Relaxed structures: R-3m RbErO2(10-14) on Pnma PbCl2(001)

4 cells of RbErO2(10-14) on 3 of PbCl2(001), with [20-2-1] along [100]; the film is strained by −0.2% and −0.9% in the plane and +0.5% along its normal. The learned potential PET-MAD placed the film on the substrate, for up to three pairs of terminations. DFT then relaxed up to 6 Å on each side of the interface, with the rest of the substrate held and the rest of the film rigid, and the same atoms of each slab alone.

The interface (48 Cl, 32 Er, 64 O, 24 Pb and 32 Rb atoms), relaxed in r2SCAN+rVV10:
200
Lattice="0 7.5669 0 -13.5719 0 0 0 0 51.2" pbc="T T F"
Cl -10.181 7.47 6.726
Cl -5.657 7.47 6.726
Cl -1.133 7.47 6.726
Cl -12.44 2.604 7.38
Cl -7.916 2.604 7.38
Cl -3.392 2.604 7.38
Pb -12.443 5.754 7.481
Pb -7.919 5.754 7.481
Pb -3.395 5.754 7.481
Pb -10.179 1.765 8.913
Pb -5.655 1.765 8.913
Pb -1.131 1.765 8.913
Cl -10.182 4.725 8.917
Cl -5.658 4.725 8.917
Cl -1.134 4.725 8.917
Cl -12.44 7.31 9.703
Cl -7.916 7.31 9.703
Cl -3.392 7.31 9.703
Cl -12.44 3.644 11.316
Cl -7.915 3.644 11.316
Cl -3.392 3.644 11.316
Pb -10.179 5.584 11.895
Pb -5.655 5.584 11.895
Pb -1.131 5.584 11.895
Cl -10.179 1.077 12.092
Cl -5.655 1.077 12.092
Cl -1.131 1.077 12.092
Cl -12.441 6.49 13.45
Cl -7.917 6.49 13.45
Cl -3.393 6.49 13.45
Pb -12.441 1.983 13.648
Pb -7.917 1.983 13.648
Pb -3.393 1.983 13.648
Cl -10.179 3.947 14.24
Cl -5.655 3.947 14.24
Cl -1.131 3.947 14.24
Cl -10.179 0.163 15.83
Cl -5.655 0.163 15.83
Cl -1.131 0.163 15.83
Pb -12.441 5.766 16.422
Pb -7.917 5.766 16.422
Pb -3.393 5.766 16.422
Cl -12.441 2.707 16.62
Cl -7.917 2.707 16.62
Cl -3.393 2.707 16.62
Cl -10.179 4.86 17.977
Cl -5.655 4.86 17.977
Cl -1.131 4.86 17.977
Pb -10.179 1.801 18.175
Pb -5.655 1.801 18.175
Pb -1.131 1.801 18.175
Cl -12.441 7.42 18.713
Cl -7.908 7.399 18.77
Cl -3.401 7.398 18.77
Cl -7.894 3.766 20.323
Cl -3.412 3.765 20.319
Cl -12.439 3.651 20.432
Pb -5.653 5.641 20.789
Pb -10.077 5.517 20.991
Pb -1.23 5.52 20.983
Cl -5.653 1.066 21.131
Cl -10.234 1.014 21.153
Cl -1.071 1.016 21.151
Pb -12.439 1.806 22.6
Cl -3.455 6.499 22.646
Cl -12.444 6.448 22.699
Cl -7.846 6.498 22.652
Pb -7.778 1.91 23.003
Pb -3.518 1.913 22.999
Cl -5.648 3.909 23.238
Cl -1.26 3.842 23.35
Cl -10.046 3.842 23.353
Rb -5.638 6.656 25.145
O -7.37 1.759 25.246
O -3.905 1.76 25.246
Rb -9.157 6.648 25.482
Rb -2.11 6.645 25.463
Rb -12.42 6.709 25.803
O -10.72 1.588 25.867
O -0.55 1.59 25.86
Er -5.636 3.161 25.97
Er -9.123 3.065 26.082
Er -2.148 3.065 26.078
Er -12.421 2.958 26.194
O -7.344 4.521 26.278
O -3.928 4.522 26.276
O -10.761 4.487 26.371
O -0.51 4.487 26.368
O -5.636 3.024 28.141
O -9.005 3.046 28.244
O -2.266 3.046 28.241
Rb -7.333 0.651 28.323
Rb -3.937 0.651 28.323
O -12.422 3.039 28.335
Rb -10.71 0.699 28.513
Rb -0.561 0.698 28.508
Er -7.329 4.579 28.517
Er -3.941 4.58 28.515
Er -10.723 4.579 28.574
Er -0.549 4.579 28.573
O -12.421 6.021 28.813
O -9.02 6.019 28.8
O -5.635 6.02 28.801
O -2.251 6.019 28.8
O -10.725 4.601 30.814
O -7.332 4.601 30.814
O -3.939 4.601 30.814
O -0.546 4.601 30.814
Rb -12.421 2.302 31.075
Rb -9.028 2.302 31.075
Rb -5.635 2.302 31.075
Rb -2.242 2.302 31.075
Er -12.421 6.086 31.075
Er -9.028 6.086 31.075
Er -5.635 6.086 31.075
Er -2.242 6.086 31.075
O -10.725 0.003 31.337
O -7.332 0.003 31.337
O -3.939 0.003 31.337
O -0.546 0.003 31.337
O -12.421 6.146 33.356
O -9.028 6.146 33.356
O -5.635 6.146 33.356
O -2.242 6.146 33.356
Er -10.725 0.063 33.618
Er -7.332 0.063 33.618
Er -3.939 0.063 33.618
Er -0.546 0.063 33.618
Rb -10.725 3.847 33.618
Rb -7.332 3.847 33.618
Rb -3.939 3.847 33.618
Rb -0.546 3.847 33.618
O -12.421 1.548 33.879
O -9.028 1.548 33.879
O -5.635 1.548 33.879
O -2.242 1.548 33.879
O -10.725 0.124 35.899
O -7.332 0.124 35.899
O -3.939 0.124 35.899
O -0.546 0.124 35.899
Er -12.421 1.608 36.161
Er -9.028 1.608 36.161
Er -5.635 1.608 36.161
Er -2.242 1.608 36.161
Rb -12.421 5.391 36.161
Rb -9.028 5.391 36.161
Rb -5.635 5.391 36.161
Rb -2.242 5.391 36.161
O -10.725 3.093 36.422
O -7.332 3.093 36.422
O -3.939 3.093 36.422
O -0.546 3.093 36.422
O -12.421 1.668 38.442
O -9.028 1.668 38.442
O -5.635 1.668 38.442
O -2.242 1.668 38.442
Er -10.725 3.153 38.703
Er -7.332 3.153 38.703
Er -3.939 3.153 38.703
Er -0.546 3.153 38.703
Rb -10.725 6.936 38.703
Rb -7.332 6.936 38.703
Rb -3.939 6.936 38.703
Rb -0.546 6.936 38.703
O -12.421 4.637 38.965
O -9.028 4.637 38.965
O -5.635 4.637 38.965
O -2.242 4.637 38.965
O -10.726 3.2 41.018
O -7.333 3.2 41.018
O -3.94 3.2 41.018
O -0.547 3.2 41.018
Rb -12.419 0.988 41.316
Rb -9.026 0.988 41.316
Rb -5.633 0.988 41.316
Rb -2.24 0.988 41.316
Er -12.422 4.659 41.312
Er -9.029 4.659 41.312
Er -5.636 4.659 41.312
Er -2.243 4.659 41.312
O -10.726 6.208 41.526
O -7.333 6.208 41.526
O -3.94 6.208 41.526
O -0.547 6.208 41.526
O -12.423 4.802 43.602
O -9.03 4.802 43.602
O -5.638 4.802 43.602
O -2.244 4.802 43.602
Er -10.726 6.375 43.712
Er -7.333 6.375 43.712
Er -3.94 6.375 43.712
Er -0.547 6.375 43.712
O -12.425 0.211 43.987
O -9.032 0.211 43.987
O -5.639 0.211 43.987
O -2.246 0.211 43.987
Rb -10.718 2.544 44.302
Rb -7.325 2.544 44.302
Rb -3.932 2.544 44.302
Rb -0.539 2.544 44.302

The strained slab of R-3m RbErO2(10-14) alone (32 Er, 64 O and 32 Rb atoms), relaxed in r2SCAN+rVV10:
128
Lattice="0 7.5669 0 -13.5719 0 0 0 0 32" pbc="T T F"
Rb -12.417 6.714 6.756
Rb -9.024 6.714 6.756
Rb -5.632 6.714 6.758
Rb -2.238 6.715 6.751
O -10.721 1.529 7.013
O -7.328 1.529 7.013
O -3.935 1.529 7.013
O -0.542 1.529 7.012
Er -12.418 2.906 7.292
Er -9.025 2.906 7.292
Er -5.632 2.906 7.292
Er -2.239 2.906 7.292
O -10.721 4.444 7.384
O -7.328 4.444 7.384
O -3.935 4.444 7.384
O -0.542 4.444 7.384
O -12.418 3.066 9.427
O -9.025 3.066 9.427
O -5.632 3.066 9.427
O -2.239 3.066 9.427
Rb -10.721 0.702 9.649
Rb -7.328 0.702 9.649
Rb -3.935 0.702 9.649
Rb -0.542 0.701 9.648
Er -10.721 4.593 9.646
Er -7.328 4.593 9.646
Er -3.935 4.593 9.645
Er -0.542 4.593 9.645
O -12.418 6.033 9.907
O -9.025 6.033 9.907
O -5.632 6.033 9.907
O -2.239 6.033 9.908
O -10.721 4.611 11.932
O -7.328 4.611 11.932
O -3.935 4.611 11.932
O -0.542 4.611 11.932
Rb -12.418 2.312 12.193
Rb -9.025 2.312 12.193
Rb -5.632 2.312 12.193
Rb -2.239 2.312 12.193
Er -12.418 6.096 12.193
Er -9.025 6.096 12.193
Er -5.632 6.096 12.193
Er -2.239 6.096 12.193
O -10.721 0.013 12.455
O -7.328 0.013 12.455
O -3.935 0.013 12.455
O -0.542 0.013 12.455
O -12.418 6.156 14.475
O -9.025 6.156 14.475
O -5.632 6.156 14.475
O -2.239 6.156 14.475
Er -10.721 0.073 14.736
Er -7.328 0.073 14.736
Er -3.935 0.073 14.736
Er -0.542 0.073 14.736
Rb -10.721 3.857 14.736
Rb -7.328 3.857 14.736
Rb -3.935 3.857 14.736
Rb -0.542 3.857 14.736
O -12.418 1.558 14.997
O -9.025 1.558 14.997
O -5.632 1.558 14.997
O -2.239 1.558 14.997
O -10.721 0.134 17.017
O -7.328 0.134 17.017
O -3.935 0.134 17.017
O -0.542 0.134 17.017
Er -12.418 1.618 17.279
Er -9.025 1.618 17.279
Er -5.632 1.618 17.279
Er -2.239 1.618 17.279
Rb -12.418 5.402 17.279
Rb -9.025 5.402 17.279
Rb -5.632 5.402 17.279
Rb -2.239 5.402 17.279
O -10.721 3.103 17.54
O -7.328 3.103 17.54
O -3.935 3.103 17.54
O -0.542 3.103 17.54
O -12.418 1.679 19.56
O -9.025 1.679 19.56
O -5.632 1.679 19.56
O -2.239 1.679 19.56
Er -10.721 3.163 19.821
Er -7.328 3.163 19.821
Er -3.935 3.163 19.821
Er -0.542 3.163 19.821
Rb -10.721 6.946 19.821
Rb -7.328 6.946 19.821
Rb -3.935 6.946 19.821
Rb -0.542 6.946 19.821
O -12.418 4.647 20.083
O -9.025 4.647 20.083
O -5.632 4.647 20.083
O -2.239 4.647 20.083
O -10.723 3.21 22.137
O -7.33 3.21 22.137
O -3.937 3.21 22.137
O -0.544 3.21 22.137
Rb -12.415 0.999 22.434
Rb -9.022 0.999 22.434
Rb -5.629 0.999 22.434
Rb -2.236 0.999 22.434
Er -12.418 4.669 22.43
Er -9.025 4.669 22.43
Er -5.633 4.669 22.43
Er -2.24 4.669 22.43
O -10.722 6.218 22.643
O -7.329 6.218 22.643
O -3.936 6.218 22.643
O -0.543 6.218 22.643
O -12.42 4.813 24.72
O -9.027 4.813 24.72
O -5.634 4.813 24.72
O -2.241 4.813 24.72
Er -10.723 6.385 24.83
Er -7.33 6.385 24.83
Er -3.937 6.385 24.83
Er -0.544 6.385 24.83
O -12.421 0.221 25.105
O -9.028 0.221 25.105
O -5.635 0.221 25.105
O -2.242 0.221 25.105
Rb -10.714 2.554 25.42
Rb -7.321 2.554 25.42
Rb -3.928 2.554 25.42
Rb -0.535 2.554 25.42
